Relaxed crystal structures

V3AlBi (I4/mmm), relaxed in r2SCAN+rVV10:
{"group": "I4/mmm", "cell": {"a": 4.361, "c": 18.081}, "sites": [["V", "2a", 0, 0, 0], ["V", "2b", 0, 0, 0.5], ["V", "8g", 0, 0.5, 0.0738], ["Al", "4e", 0, 0, 0.1589], ["Bi", "4e", 0, 0, 0.3188]]}

V3AlBi (R-3m), relaxed in r2SCAN+rVV10:
{"group": "R-3m", "cell": {"a": 5.463, "c": 20.115}, "sites": [["V", "18h", 0.5034, 0.4966, 0.1188], ["Al", "6c", 0, 0, 0.1035], ["Bi", "6c", 0, 0, 0.3347]]}

V3Al (Cmcm), relaxed in r2SCAN+rVV10:
{"group": "Cmcm", "cell": {"a": 5.119, "b": 9.877, "c": 4.325}, "sites": [["V", "4c", 0, 0.1809, 0.25], ["V", "8g", 0.2364, 0.9309, 0.25], ["Al", "4c", 0, 0.6706, 0.25]]}

V3AlBi (R3m), relaxed in r2SCAN+rVV10:
{"group": "R3m", "cell": {"a": 4.328, "c": 136.9}, "sites": [["Al", "3a", 0, 0, 0], ["V", "3a", 0, 0, 0.3369], ["V", "3a", 0, 0, 0.6779], ["V", "3a", 0, 0, 0.0184], ["Al", "3a", 0, 0, 0.3569], ["V", "3a", 0, 0, 0.6968], ["V", "3a", 0, 0, 0.0369], ["V", "3a", 0, 0, 0.3765], ["Al", "3a", 0, 0, 0.7161], ["V", "3a", 0, 0, 0.0558], ["V", "3a", 0, 0, 0.3956], ["V", "3a", 0, 0, 0.7354], ["Al", "3a", 0, 0, 0.0751], ["V", "3a", 0, 0, 0.4148], ["V", "3a", 0, 0, 0.7545], ["V", "3a", 0, 0, 0.0943], ["Al", "3a", 0, 0, 0.434], ["V", "3a", 0, 0, 0.7737], ["V", "3a", 0, 0, 0.1135], ["V", "3a", 0, 0, 0.4533], ["Al", "3a", 0, 0, 0.7929], ["V", "3a", 0, 0, 0.1326], ["V", "3a", 0, 0, 0.4724], ["V", "3a", 0, 0, 0.8122], ["Al", "3a", 0, 0, 0.1519], ["V", "3a", 0, 0, 0.4916], ["V", "3a", 0, 0, 0.8314], ["V", "3a", 0, 0, 0.1712], ["Al", "3a", 0, 0, 0.5106], ["V", "3a", 0, 0, 0.8507], ["V", "3a", 0, 0, 0.1907], ["V", "3a", 0, 0, 0.5292], ["Bi", "3a", 0, 0, 0.872], ["Bi", "3a", 0, 0, 0.559], ["Bi", "3a", 0, 0, 0.2382], ["Bi", "3a", 0, 0, 0.9239], ["Bi", "3a", 0, 0, 0.603], ["Bi", "3a", 0, 0, 0.2891], ["Bi", "3a", 0, 0, 0.9681], ["Bi", "3a", 0, 0, 0.6559]]}

V3AlBi (Pm), relaxed in r2SCAN+rVV10:
{"group": "Pm", "cell": {"a": 4.405, "b": 4.401, "c": 36.588, "beta": 86.83}, "sites": [["Al", "1a", 0, 0, 0], ["V", "1b", 0.5006, 0.5, -0.0001], ["V", "1a", 0.4833, 0, 0.0364], ["V", "1b", -0.0162, 0.5, 0.0364], ["V", "1a", -0.0353, 0, 0.0779], ["Al", "1b", 0.4652, 0.5, 0.0768], ["V", "1a", 0.4463, 0, 0.1178], ["V", "1b", -0.0537, 0.5, 0.1177], ["Al", "1a", -0.0725, 0, 0.1587], ["V", "1b", 0.4275, 0.5, 0.1588], ["V", "1a", 0.4088, 0, 0.1994], ["V", "1b", -0.0912, 0.5, 0.1994], ["V", "1a", -0.11, 0, 0.2403], ["Al", "1b", 0.39, 0.5, 0.2402], ["V", "1a", 0.3713, 0, 0.281], ["V", "1b", -0.1287, 0.5, 0.281], ["Al", "1a", -0.1475, 0, 0.3218], ["V", "1b", 0.3525, 0.5, 0.3218], ["V", "1a", 0.3338, 0, 0.3625], ["V", "1b", -0.1662, 0.5, 0.3626], ["V", "1a", -0.185, 0, 0.4034], ["Al", "1b", 0.315, 0.5, 0.4033], ["V", "1a", 0.2962, 0, 0.4441], ["V", "1b", -0.2037, 0.5, 0.4441], ["Al", "1a", -0.2225, 0, 0.4848], ["V", "1b", 0.2775, 0.5, 0.485], ["V", "1a", 0.2587, 0, 0.5256], ["V", "1b", -0.2412, 0.5, 0.5256], ["V", "1a", -0.2604, 0, 0.567], ["Al", "1b", 0.2407, 0.5, 0.5652], ["V", "1a", 0.2204, 0, 0.6067], ["V", "1b", -0.2781, 0.5, 0.6067], ["Bi", "1a", -0.3048, 0, 0.6614], ["Bi", "1b", 0.1953, 0.5, 0.664], ["Bi", "1a", 0.0949, 0, 0.7526], ["Bi", "1b", 0.6244, 0.5, 0.7704], ["Bi", "1a", 0.0915, 0, 0.8366], ["Bi", "1b", 0.5457, 0.5, 0.8545], ["Bi", "1a", 0.5262, 0, 0.9429], ["Bi", "1b", 0.0261, 0.5, 0.9431]]}

V3AlBi (R3m), relaxed in r2SCAN+rVV10:
{"group": "R3m", "cell": {"a": 4.325, "c": 204.711}, "sites": [["Al", "3a", 0, 0, 0], ["V", "3a", 0, 0, 0.3362], ["V", "3a", 0, 0, 0.6743], ["V", "3a", 0, 0, 0.0122], ["Al", "3a", 0, 0, 0.3492], ["V", "3a", 0, 0, 0.687], ["V", "3a", 0, 0, 0.0247], ["V", "3a", 0, 0, 0.3623], ["Al", "3a", 0, 0, 0.6999], ["V", "3a", 0, 0, 0.0374], ["V", "3a", 0, 0, 0.3751], ["V", "3a", 0, 0, 0.7127], ["Al", "3a", 0, 0, 0.0503], ["V", "3a", 0, 0, 0.3879], ["V", "3a", 0, 0, 0.7255], ["V", "3a", 0, 0, 0.0632], ["Al", "3a", 0, 0, 0.4008], ["V", "3a", 0, 0, 0.7383], ["V", "3a", 0, 0, 0.076], ["V", "3a", 0, 0, 0.4136], ["Al", "3a", 0, 0, 0.7512], ["V", "3a", 0, 0, 0.0888], ["V", "3a", 0, 0, 0.4265], ["V", "3a", 0, 0, 0.7641], ["Al", "3a", 0, 0, 0.1017], ["V", "3a", 0, 0, 0.4393], ["V", "3a", 0, 0, 0.7769], ["V", "3a", 0, 0, 0.1145], ["Al", "3a", 0, 0, 0.4521], ["V", "3a", 0, 0, 0.7897], ["V", "3a", 0, 0, 0.1274], ["V", "3a", 0, 0, 0.465], ["Al", "3a", 0, 0, 0.8026], ["V", "3a", 0, 0, 0.1402], ["V", "3a", 0, 0, 0.4778], ["V", "3a", 0, 0, 0.8155], ["Al", "3a", 0, 0, 0.1531], ["V", "3a", 0, 0, 0.4907], ["V", "3a", 0, 0, 0.8283], ["V", "3a", 0, 0, 0.1659], ["Al", "3a", 0, 0, 0.5035], ["V", "3a", 0, 0, 0.8411], ["V", "3a", 0, 0, 0.1788], ["V", "3a", 0, 0, 0.5164], ["Al", "3a", 0, 0, 0.8538], ["V", "3a", 0, 0, 0.1917], ["V", "3a", 0, 0, 0.5295], ["V", "3a", 0, 0, 0.8663], ["Bi", "3a", 0, 0, 0.2059], ["Bi", "3a", 0, 0, 0.8862], ["Bi", "3a", 0, 0, 0.5612], ["Bi", "3a", 0, 0, 0.2405], ["Bi", "3a", 0, 0, 0.9155], ["Bi", "3a", 0, 0, 0.5949], ["Bi", "3a", 0, 0, 0.2699], ["Bi", "3a", 0, 0, 0.9494], ["Bi", "3a", 0, 0, 0.6243], ["Bi", "3a", 0, 0, 0.3039], ["Bi", "3a", 0, 0, 0.9789], ["Bi", "3a", 0, 0, 0.6596]]}

V3Al (Pm-3n), relaxed in r2SCAN+rVV10:
{"group": "Pm-3n", "cell": {"a": 4.789}, "sites": [["Al", "2a", 0, 0, 0], ["V", "6c", 0.25, 0, 0.5]]}

V3AlBi (P21/m), relaxed in r2SCAN+rVV10:
{"group": "P2_1/m", "cell": {"a": 6.058, "b": 4.317, "c": 28.496, "beta": 91.85}, "sites": [["Al", "2e", 0.2555, 0.25, 0.0377], ["V", "2e", 0.7556, 0.25, 0.0379], ["V", "2e", 0.0055, 0.75, 0.038], ["V", "2e", 0.5058, 0.75, 0.0379], ["Al", "2e", 0.7666, 0.75, 0.1139], ["V", "2e", 0.2666, 0.75, 0.1133], ["V", "2e", 0.0163, 0.25, 0.1133], ["V", "2e", 0.5173, 0.25, 0.1134], ["Al", "2e", 0.2828, 0.25, 0.1887], ["V", "2e", 0.7719, 0.25, 0.1896], ["V", "2e", 0.0339, 0.75, 0.189], ["V", "2e", 0.5242, 0.75, 0.1895], ["Al", "2e", 0.7971, 0.75, 0.2625], ["V", "2e", 0.2821, 0.75, 0.2652], ["V", "2e", 0.0333, 0.25, 0.2598], ["V", "2e", 0.5365, 0.25, 0.2667], ["Bi", "2e", 0.2118, 0.25, 0.3482], ["Bi", "2e", 0.5954, 0.75, 0.3477], ["Bi", "2e", 0.0129, 0.75, 0.4388], ["Bi", "2e", 0.6933, 0.25, 0.4702]]}

V3AlBi (R3m), no spin, relaxed in r2SCAN+rVV10:
{"group": "R3m", "cell": {"a": 4.282, "c": 204.12}, "sites": [["Al", "3a", 0, 0, 0], ["V", "3a", 0, 0, 0.3365], ["V", "3a", 0, 0, 0.6744], ["V", "3a", 0, 0, 0.0121], ["Al", "3a", 0, 0, 0.3494], ["V", "3a", 0, 0, 0.687], ["V", "3a", 0, 0, 0.0246], ["V", "3a", 0, 0, 0.3622], ["Al", "3a", 0, 0, 0.6997], ["V", "3a", 0, 0, 0.0371], ["V", "3a", 0, 0, 0.3747], ["V", "3a", 0, 0, 0.7124], ["Al", "3a", 0, 0, 0.0499], ["V", "3a", 0, 0, 0.3873], ["V", "3a", 0, 0, 0.7249], ["V", "3a", 0, 0, 0.0626], ["Al", "3a", 0, 0, 0.4], ["V", "3a", 0, 0, 0.7374], ["V", "3a", 0, 0, 0.0751], ["V", "3a", 0, 0, 0.4128], ["Al", "3a", 0, 0, 0.7502], ["V", "3a", 0, 0, 0.0876], ["V", "3a", 0, 0, 0.4253], ["V", "3a", 0, 0, 0.7629], ["Al", "3a", 0, 0, 0.1004], ["V", "3a", 0, 0, 0.4378], ["V", "3a", 0, 0, 0.7754], ["V", "3a", 0, 0, 0.1131], ["Al", "3a", 0, 0, 0.4505], ["V", "3a", 0, 0, 0.788], ["V", "3a", 0, 0, 0.1256], ["V", "3a", 0, 0, 0.4633], ["Al", "3a", 0, 0, 0.8007], ["V", "3a", 0, 0, 0.1381], ["V", "3a", 0, 0, 0.4758], ["V", "3a", 0, 0, 0.8134], ["Al", "3a", 0, 0, 0.1509], ["V", "3a", 0, 0, 0.4884], ["V", "3a", 0, 0, 0.826], ["V", "3a", 0, 0, 0.1636], ["Al", "3a", 0, 0, 0.5011], ["V", "3a", 0, 0, 0.8386], ["V", "3a", 0, 0, 0.1763], ["V", "3a", 0, 0, 0.5138], ["Al", "3a", 0, 0, 0.8512], ["V", "3a", 0, 0, 0.1892], ["V", "3a", 0, 0, 0.5266], ["V", "3a", 0, 0, 0.8637], ["Bi", "3a", 0, 0, 0.2031], ["Bi", "3a", 0, 0, 0.8842], ["Bi", "3a", 0, 0, 0.5593], ["Bi", "3a", 0, 0, 0.239], ["Bi", "3a", 0, 0, 0.9141], ["Bi", "3a", 0, 0, 0.5939], ["Bi", "3a", 0, 0, 0.2689], ["Bi", "3a", 0, 0, 0.9487], ["Bi", "3a", 0, 0, 0.6238], ["Bi", "3a", 0, 0, 0.3037], ["Bi", "3a", 0, 0, 0.9788], ["Bi", "3a", 0, 0, 0.6596]]}

V3AlBi (I4/mmm), relaxed in r2SCAN+rVV10:
{"group": "I4/mmm", "cell": {"a": 3.128, "c": 144.283}, "sites": [["V", "4e", 0, 0, 0.0941], ["V", "4e", 0, 0, 0.1125], ["V", "4e", 0, 0, 0.1345], ["V", "4e", 0, 0, 0.1533], ["V", "4e", 0, 0, 0.1753], ["V", "4e", 0, 0, 0.1941], ["V", "4e", 0, 0, 0.2161], ["V", "4e", 0, 0, 0.254], ["V", "4e", 0, 0, 0.2758], ["V", "4e", 0, 0, 0.3153], ["V", "4e", 0, 0, 0.3561], ["V", "4e", 0, 0, 0.3968], ["Al", "4e", 0, 0, 0.2351], ["Al", "4e", 0, 0, 0.2948], ["Al", "4e", 0, 0, 0.3357], ["Al", "4e", 0, 0, 0.3765], ["Bi", "4e", 0, 0, 0.0112], ["Bi", "4e", 0, 0, 0.0344], ["Bi", "4e", 0, 0, 0.0561], ["Bi", "4e", 0, 0, 0.4198]]}
